Relaxed crystal structures

Na2LiAlF6 (P21/c), relaxed in r2SCAN+rVV10:
{"group": "P2_1/c", "cell": {"a": 5.193, "b": 5.311, "c": 9.013, "beta": 125}, "sites": [["Na", "4e", 0.2386, 0.0475, 0.7497], ["Li", "2a", 0, 0, 0], ["Al", "2d", 0.5, 0, 0.5], ["F", "4e", 0.1798, 0.1939, 0.46], ["F", "4e", 0.2669, 0.7213, 0.4569], ["F", "4e", 0.3431, 0.0214, 0.2628]]}

Cs2PtF6 (P-3m1), relaxed in r2SCAN+rVV10:
{"group": "P-3m1", "cell": {"a": 6.172, "c": 4.894}, "sites": [["Cs", "2d", "1/3", "2/3", 0.2938], ["Pt", "1a", 0, 0, 0], ["F", "6i", 0.1525, 0.8475, 0.782]]}

TlSbF6 (R-3m), relaxed in r2SCAN+rVV10:
{"group": "R-3m", "cell": {"a": 7.657, "c": 7.574}, "sites": [["Tl", "3a", 0, 0, 0], ["Sb", "3b", 0, 0, 0.5], ["F", "18h", 0.1153, 0.8847, 0.6479]]}

RbIO2F2 (Pca21), relaxed in r2SCAN+rVV10:
{"group": "Pca2_1", "cell": {"a": 8.384, "b": 6.139, "c": 8.491}, "sites": [["Rb", "4a", 0.2077, 0.0352, 0], ["I", "4a", 0.003, 0.4471, 0.2775], ["O", "4a", 0.0371, 0.6292, 0.9765], ["O", "4a", 0.2048, 0.3561, 0.2575], ["F", "4a", 0.0708, 0.8542, 0.7052], ["F", "4a", 0.0741, 0.7452, 0.3466]]}

K5ThF9 (Cmc21), relaxed in r2SCAN+rVV10:
{"group": "Cmc2_1", "cell": {"a": 7.843, "b": 12.655, "c": 10.358}, "sites": [["K", "4a", 0, 0.0791, 0], ["K", "8b", 0.2403, 0.1409, 0.3459], ["K", "8b", 0.2484, 0.3995, 0.194], ["Th", "4a", 0, 0.3372, 0.5461], ["F", "4a", 0, 0.0215, 0.2532], ["F", "4a", 0, 0.1482, 0.5186], ["F", "4a", 0, 0.2478, 0.7516], ["F", "4a", 0, 0.301, 0.3286], ["F", "4a", 0, 0.4572, 0.713], ["F", "8b", 0.1833, 0.471, 0.476], ["F", "8b", 0.2239, 0.2225, 0.0663]]}

BaZn(BO3)F (P-6), relaxed in r2SCAN+rVV10:
{"group": "P-6", "cell": {"a": 5.043, "c": 4.269}, "sites": [["Ba", "1a", 0, 0, 0], ["Zn", "1d", "1/3", "2/3", 0.5], ["B", "1f", "2/3", "1/3", 0.5], ["O", "3k", 0.3821, 0.0741, 0.5], ["F", "1c", "1/3", "2/3", 0]]}
